Relaxed structures from a DFT study of these cases:
- the etch step (*Ge)(*Si)SiF2 + F(g) → (*Si)SiF3 + *Ge• (F• breaking the Si-Ge back bond, from the Si side; once the site has reacted with 1 F2) on Si0.5Ge0.5(100)-(2×1), with one F on each dimer atom
- the etch step F(g) → F (on the site's own Si), with the surface's Si-Si parted (the first reaction of F• near the Si-Ge back bond of (*Ge)(*Si)SiF2; once the site has reacted with 1 F2) on Si0.5Ge0.5(100)-(2×1), with one F on each dimer atom

They can include metastable forms and reference structures, such as a clean host or a free molecule. Learned potentials proposed many of the starting structures, and made any amorphous part.

A slab (F11Ge28H16Si28), relaxed in r2SCAN+rVV10 with the first 32 atoms held:
83
Lattice="11.0667 0 0 0 11.0667 0 0 0 25" pbc="T T F"
H 3.598 0.842 6.015
H 9.121 0.841 6.005
H 4.704 1.916 6.021
H 10.257 1.954 6.036
H 0.807 3.582 6.037
H 6.372 3.599 6.016
H 1.93 4.685 6.029
H 7.483 4.721 6.046
H 9.133 6.326 6.044
H 3.584 6.371 6
H 4.724 7.489 6.036
H 10.237 7.505 6.044
H 0.831 9.102 6.049
H 6.342 9.119 6.042
H 1.928 10.234 6.016
H 7.467 10.225 6.018
Ge 2.767 0 6.959
Ge 8.3 0 6.959
Si 0 2.767 6.959
Ge 5.533 2.767 6.959
Ge 2.767 5.533 6.959
Si 8.3 5.533 6.959
Si 0 8.3 6.959
Si 5.533 8.3 6.959
Si 1.383 1.383 8.343
Ge 6.917 1.383 8.343
Si 4.15 4.15 8.343
Ge 9.683 4.15 8.343
Si 1.383 6.917 8.343
Si 6.917 6.917 8.343
Ge 4.15 9.683 8.343
Ge 9.683 9.683 8.343
Si 5.547 0.002 9.716
Si 2.744 2.789 9.667
Si 0.041 5.515 9.701
Ge 5.548 5.522 9.717
Ge 2.748 8.281 9.735
Si 8.27 8.286 9.683
Ge 11.065 0.048 9.764
Ge 8.326 2.734 9.798
Ge 4.139 1.418 11.049
Ge 9.649 6.875 11.029
Si 1.377 4.113 11.088
Si 6.901 4.141 11.109
Si 1.396 9.698 11.073
Ge 6.922 9.682 11.119
Si 9.721 1.41 11.239
Ge 4.174 6.919 11.19
Si 8.255 5.496 12.422
Ge 11.044 8.321 12.382
Si 2.78 11.051 12.379
Ge 5.46 2.876 12.513
Ge 2.734 5.473 12.531
Si 0.078 2.774 12.564
Si 5.555 8.333 12.564
Ge 8.336 11.048 12.6
Si 1.451 1.277 13.828
Si 6.962 6.903 13.799
Si 4.124 9.738 13.816
Ge 9.727 4.255 13.877
Ge 1.314 6.941 13.936
Si 9.785 9.646 13.931
Ge 6.784 1.394 13.951
Ge 3.815 4.348 14.459
Ge 8.81 7.783 15.08
Ge 2.277 8.866 15.064
Si 0.523 10.597 15.102
Si 5.017 0.368 15.157
F 9.738 1.34 15.209
Ge 3.261 2.071 15.209
Ge 8.491 2.61 15.193
Si 10.568 6.059 15.19
Si 5.674 5.623 15.282
F 2.494 5.039 15.525
F 6.694 4.572 15.932
F 5.142 6.568 16.43
F 0.291 10.883 16.646
F 5.422 10.968 16.621
F 10.862 5.662 16.696
F 8.256 8.198 16.678
F 2.753 8.497 16.696
F 2.699 2.185 16.853
F 8.358 2.815 16.891

A slab (F11Ge28H16Si28), relaxed in r2SCAN+rVV10 with the first 32 atoms held:
83
Lattice="11.0667 0 0 0 11.0667 0 0 0 25" pbc="T T F"
H 3.598 0.842 6.015
H 9.121 0.841 6.005
H 4.704 1.916 6.021
H 10.257 1.954 6.036
H 0.807 3.582 6.037
H 6.372 3.599 6.016
H 1.93 4.685 6.029
H 7.483 4.721 6.046
H 9.133 6.326 6.044
H 3.584 6.371 6
H 4.724 7.489 6.036
H 10.237 7.505 6.044
H 0.831 9.102 6.049
H 6.342 9.119 6.042
H 1.928 10.234 6.016
H 7.467 10.225 6.018
Ge 2.767 0 6.959
Ge 8.3 0 6.959
Si 0 2.767 6.959
Ge 5.533 2.767 6.959
Ge 2.767 5.533 6.959
Si 8.3 5.533 6.959
Si 0 8.3 6.959
Si 5.533 8.3 6.959
Si 1.383 1.383 8.343
Ge 6.917 1.383 8.343
Si 4.15 4.15 8.343
Ge 9.683 4.15 8.343
Si 1.383 6.917 8.343
Si 6.917 6.917 8.343
Ge 4.15 9.683 8.343
Ge 9.683 9.683 8.343
Si 5.541 0.001 9.709
Si 2.738 2.802 9.672
Si 0.036 5.517 9.696
Ge 5.527 5.535 9.722
Ge 2.739 8.294 9.732
Si 8.277 8.288 9.689
Ge 11.06 0.04 9.776
Ge 8.332 2.737 9.785
Ge 4.134 1.408 11.03
Ge 9.681 6.887 11.047
Si 1.358 4.127 11.093
Si 6.926 4.156 11.068
Si 1.394 9.683 11.106
Ge 6.918 9.677 11.111
Si 9.715 1.408 11.239
Ge 4.139 6.935 11.2
Si 2.771 0.006 12.389
Ge 5.538 2.828 12.442
Si 8.246 5.517 12.399
Ge 0.035 8.27 12.452
Si 0.056 2.785 12.563
Ge 2.669 5.517 12.553
Si 5.533 8.352 12.559
Ge 8.34 11.027 12.594
Si 1.427 1.297 13.839
Si 6.947 6.917 13.772
Si 4.099 9.753 13.823
Ge 6.785 1.345 13.943
Ge 9.684 4.267 13.859
Si 9.804 9.626 13.935
Ge 4.137 4.149 13.988
Ge 1.506 6.675 14.457
Ge 3.244 2.181 15.14
Ge 8.753 7.815 15.079
Ge 2.289 8.893 15.144
Si 0.517 10.599 15.112
Si 4.961 0.41 15.159
F 9.722 1.372 15.243
Ge 8.455 2.616 15.17
Si 5.592 5.623 15.171
Si 10.422 6.04 15.282
F 2.34 5.513 15.586
F 6.539 4.718 16.079
F 4.812 6.635 16.102
F 5.368 11.051 16.634
F 8.164 8.262 16.657
F 0.28 10.903 16.653
F 2.759 2.518 16.772
F 10.518 5.551 16.791
F 2.837 8.829 16.798
F 8.269 2.876 16.855

A slab (F11Ge28H16Si28), relaxed in r2SCAN+rVV10 with the first 32 atoms held:
83
Lattice="11.0667 0 0 0 11.0667 0 0 0 25" pbc="T T F"
H 3.598 0.842 6.015
H 9.121 0.841 6.005
H 4.704 1.916 6.021
H 10.257 1.954 6.036
H 0.807 3.582 6.037
H 6.372 3.599 6.016
H 1.93 4.685 6.029
H 7.483 4.721 6.046
H 9.133 6.326 6.044
H 3.584 6.371 6
H 4.724 7.489 6.036
H 10.237 7.505 6.044
H 0.831 9.102 6.049
H 6.342 9.119 6.042
H 1.928 10.234 6.016
H 7.467 10.225 6.018
Ge 2.767 0 6.959
Ge 8.3 0 6.959
Si 0 2.767 6.959
Ge 5.533 2.767 6.959
Ge 2.767 5.533 6.959
Si 8.3 5.533 6.959
Si 0 8.3 6.959
Si 5.533 8.3 6.959
Si 1.383 1.383 8.343
Ge 6.917 1.383 8.343
Si 4.15 4.15 8.343
Ge 9.683 4.15 8.343
Si 1.383 6.917 8.343
Si 6.917 6.917 8.343
Ge 4.15 9.683 8.343
Ge 9.683 9.683 8.343
Si 2.736 2.804 9.668
Si 0.023 5.529 9.723
Ge 5.533 5.535 9.729
Ge 2.752 8.283 9.743
Si 8.269 8.282 9.687
Si 5.547 11.054 9.705
Ge 0.005 0.041 9.767
Ge 8.335 2.746 9.784
Ge 4.114 1.377 10.995
Si 1.387 4.14 11.093
Si 6.915 4.138 11.07
Ge 9.611 6.879 11.072
Si 1.395 9.693 11.075
Ge 6.92 9.667 11.109
Si 9.721 1.409 11.214
Ge 4.159 6.925 11.216
Ge 5.526 2.782 12.41
Ge 11.058 8.316 12.41
Si 2.765 11.065 12.39
Si 0.071 2.788 12.53
Si 8.196 5.482 12.473
Ge 2.762 5.459 12.607
Si 5.553 8.348 12.588
Ge 8.341 11.037 12.579
Si 1.447 1.338 13.823
Ge 9.725 4.246 13.849
Si 4.121 9.774 13.84
Ge 6.802 1.333 13.891
Ge 1.344 6.948 13.933
Si 6.929 6.922 13.884
Si 9.812 9.7 13.914
Ge 4.295 4.147 13.983
Ge 3.309 2.21 15.115
Ge 8.368 2.696 15.123
Ge 8.881 7.819 15.052
Ge 2.258 8.902 15.066
Si 0.533 10.649 15.112
Si 5.002 0.429 15.162
Si 10.585 6.053 15.152
F 9.532 1.535 15.738
F 4.125 6.428 15.713
Si 5.673 6.75 15.862
F 5.677 8.26 16.325
F 7.707 3.422 16.543
F 5.405 0.04 16.648
F 2.75 2.554 16.727
F 10.892 5.632 16.654
F 8.418 8.147 16.703
F 2.663 8.597 16.732
F 0.3 10.933 16.655
F 6.26 5.829 16.979

A slab (F11Ge28H16Si28, net moment 1 μB), relaxed in r2SCAN+rVV10 with the first 32 atoms held:
83
Lattice="11.0667 0 0 0 11.0667 0 0 0 25" pbc="T T F"
H 3.598 0.842 6.015
H 9.121 0.841 6.005
H 4.704 1.916 6.021
H 10.257 1.954 6.036
H 0.807 3.582 6.037
H 6.372 3.599 6.016
H 1.93 4.685 6.029
H 7.483 4.721 6.046
H 9.133 6.326 6.044
H 3.584 6.371 6
H 4.724 7.489 6.036
H 10.237 7.505 6.044
H 0.831 9.102 6.049
H 6.342 9.119 6.042
H 1.928 10.234 6.016
H 7.467 10.225 6.018
Ge 2.767 0 6.959
Ge 8.3 0 6.959
Si 0 2.767 6.959
Ge 5.533 2.767 6.959
Ge 2.767 5.533 6.959
Si 8.3 5.533 6.959
Si 0 8.3 6.959
Si 5.533 8.3 6.959
Si 1.383 1.383 8.343
Ge 6.917 1.383 8.343
Si 4.15 4.15 8.343
Ge 9.683 4.15 8.343
Si 1.383 6.917 8.343
Si 6.917 6.917 8.343
Ge 4.15 9.683 8.343
Ge 9.683 9.683 8.343
Si 2.736 2.804 9.666
Si 0.02 5.529 9.72
Ge 5.535 5.533 9.726
Ge 2.754 8.282 9.743
Si 8.269 8.282 9.685
Si 5.545 11.055 9.703
Ge 0.005 0.04 9.765
Ge 8.337 2.744 9.783
Ge 4.113 1.376 10.996
Si 1.379 4.137 11.089
Si 6.925 4.145 11.067
Ge 9.611 6.881 11.071
Si 1.396 9.693 11.075
Ge 6.92 9.669 11.107
Si 9.722 1.407 11.216
Ge 4.17 6.93 11.214
Ge 5.55 2.769 12.395
Ge 11.057 8.316 12.408
Si 2.764 11.063 12.39
Si 0.07 2.784 12.53
Si 8.197 5.487 12.473
Ge 2.739 5.483 12.58
Si 5.562 8.352 12.587
Ge 8.345 11.032 12.577
Si 1.438 1.326 13.83
Ge 9.726 4.247 13.846
Si 4.122 9.771 13.835
Ge 6.809 1.328 13.896
Ge 4.215 4.083 13.916
Si 6.949 6.94 13.888
Ge 1.336 6.951 13.936
Si 9.813 9.695 13.92
Ge 3.287 2.182 15.121
Ge 8.373 2.698 15.122
Ge 8.881 7.826 15.05
Ge 2.262 8.898 15.063
Si 0.527 10.641 15.11
Si 5.003 0.424 15.158
Si 10.579 6.054 15.152
F 9.535 1.542 15.748
F 4.175 6.331 15.695
Si 5.698 6.749 15.862
F 5.625 8.26 16.314
F 7.697 3.429 16.534
F 5.402 0.038 16.646
F 2.761 2.57 16.733
F 10.887 5.634 16.654
F 8.395 8.162 16.695
F 2.676 8.565 16.722
F 0.302 10.925 16.655
F 6.316 5.864 16.992

A slab (F11Ge28H16Si28), relaxed in r2SCAN+rVV10 with the first 32 atoms held:
83
Lattice="11.0667 0 0 0 11.0667 0 0 0 25" pbc="T T F"
H 3.598 0.842 6.015
H 9.121 0.841 6.005
H 4.704 1.916 6.021
H 10.257 1.954 6.036
H 0.807 3.582 6.037
H 6.372 3.599 6.016
H 1.93 4.685 6.029
H 7.483 4.721 6.046
H 9.133 6.326 6.044
H 3.584 6.371 6
H 4.724 7.489 6.036
H 10.237 7.505 6.044
H 0.831 9.102 6.049
H 6.342 9.119 6.042
H 1.928 10.234 6.016
H 7.467 10.225 6.018
Ge 2.767 0 6.959
Ge 8.3 0 6.959
Si 0 2.767 6.959
Ge 5.533 2.767 6.959
Ge 2.767 5.533 6.959
Si 8.3 5.533 6.959
Si 0 8.3 6.959
Si 5.533 8.3 6.959
Si 1.383 1.383 8.343
Ge 6.917 1.383 8.343
Si 4.15 4.15 8.343
Ge 9.683 4.15 8.343
Si 1.383 6.917 8.343
Si 6.917 6.917 8.343
Ge 4.15 9.683 8.343
Ge 9.683 9.683 8.343
Si 2.736 2.804 9.668
Si 0.023 5.528 9.722
Ge 5.533 5.535 9.728
Ge 2.752 8.283 9.743
Si 8.269 8.281 9.688
Si 5.547 11.053 9.704
Ge 0.005 0.041 9.767
Ge 8.335 2.746 9.784
Ge 4.114 1.376 10.994
Si 1.385 4.14 11.092
Si 6.916 4.138 11.069
Ge 9.611 6.879 11.072
Si 1.395 9.693 11.076
Ge 6.92 9.667 11.11
Si 9.721 1.408 11.215
Ge 4.158 6.925 11.216
Ge 5.527 2.781 12.408
Ge 11.058 8.315 12.411
Si 2.765 11.065 12.391
Si 0.07 2.788 12.531
Si 8.195 5.483 12.473
Ge 2.759 5.46 12.606
Si 5.552 8.348 12.588
Ge 8.342 11.037 12.579
Si 1.448 1.337 13.825
Si 4.121 9.774 13.84
Ge 6.802 1.333 13.89
Ge 9.724 4.247 13.85
Ge 1.343 6.948 13.936
Si 6.926 6.92 13.884
Si 9.811 9.699 13.915
Ge 4.292 4.144 13.977
Ge 3.309 2.211 15.113
Ge 8.369 2.695 15.124
Ge 8.879 7.818 15.053
Ge 2.259 8.902 15.067
Si 0.533 10.648 15.113
Si 5.001 0.43 15.161
Si 10.584 6.053 15.153
F 9.535 1.531 15.729
F 4.131 6.41 15.731
Si 5.677 6.746 15.867
F 5.672 8.257 16.327
F 7.711 3.412 16.55
F 5.404 0.041 16.647
F 2.755 2.561 16.725
F 10.889 5.632 16.655
F 8.414 8.147 16.702
F 2.667 8.595 16.733
F 0.301 10.932 16.656
F 6.28 5.83 16.979

A slab (F11Ge28H16Si28, net moment 1 μB), relaxed in r2SCAN+rVV10 with the first 32 atoms held:
83
Lattice="11.0667 0 0 0 11.0667 0 0 0 25" pbc="T T F"
H 3.598 0.842 6.015
H 9.121 0.841 6.005
H 4.704 1.916 6.021
H 10.257 1.954 6.036
H 0.807 3.582 6.037
H 6.372 3.599 6.016
H 1.93 4.685 6.029
H 7.483 4.721 6.046
H 9.133 6.326 6.044
H 3.584 6.371 6
H 4.724 7.489 6.036
H 10.237 7.505 6.044
H 0.831 9.102 6.049
H 6.342 9.119 6.042
H 1.928 10.234 6.016
H 7.467 10.225 6.018
Ge 2.767 0 6.959
Ge 8.3 0 6.959
Si 0 2.767 6.959
Ge 5.533 2.767 6.959
Ge 2.767 5.533 6.959
Si 8.3 5.533 6.959
Si 0 8.3 6.959
Si 5.533 8.3 6.959
Si 1.383 1.383 8.343
Ge 6.917 1.383 8.343
Si 4.15 4.15 8.343
Ge 9.683 4.15 8.343
Si 1.383 6.917 8.343
Si 6.917 6.917 8.343
Ge 4.15 9.683 8.343
Ge 9.683 9.683 8.343
Si 2.736 2.804 9.666
Si 0.02 5.529 9.72
Ge 5.535 5.534 9.726
Ge 2.754 8.282 9.743
Si 8.269 8.282 9.686
Si 5.544 11.055 9.702
Ge 0.005 0.04 9.765
Ge 8.337 2.743 9.783
Ge 4.113 1.376 10.996
Si 1.38 4.138 11.089
Si 6.925 4.145 11.067
Ge 9.611 6.881 11.071
Si 1.396 9.693 11.075
Ge 6.92 9.67 11.106
Si 9.722 1.407 11.216
Ge 4.17 6.93 11.215
Ge 5.549 2.77 12.395
Ge 11.056 8.316 12.408
Si 2.764 11.063 12.39
Si 0.069 2.784 12.53
Si 8.196 5.488 12.474
Ge 2.74 5.481 12.58
Si 5.561 8.352 12.587
Ge 8.345 11.032 12.577
Si 1.439 1.326 13.829
Ge 9.725 4.247 13.847
Si 4.122 9.772 13.835
Ge 6.809 1.329 13.895
Ge 4.221 4.086 13.918
Si 6.948 6.941 13.888
Ge 1.337 6.952 13.935
Si 9.813 9.696 13.92
Ge 3.287 2.184 15.119
Ge 8.373 2.696 15.123
Ge 8.881 7.826 15.051
Ge 2.262 8.898 15.062
Si 0.527 10.642 15.109
Si 5.002 0.426 15.157
Si 10.58 6.055 15.151
F 9.537 1.538 15.742
F 4.167 6.338 15.684
Si 5.693 6.745 15.859
F 5.626 8.253 16.321
F 7.7 3.422 16.538
F 5.402 0.041 16.645
F 2.762 2.573 16.731
F 10.889 5.635 16.653
F 8.397 8.16 16.697
F 2.674 8.566 16.722
F 0.304 10.927 16.654
F 6.302 5.846 16.982
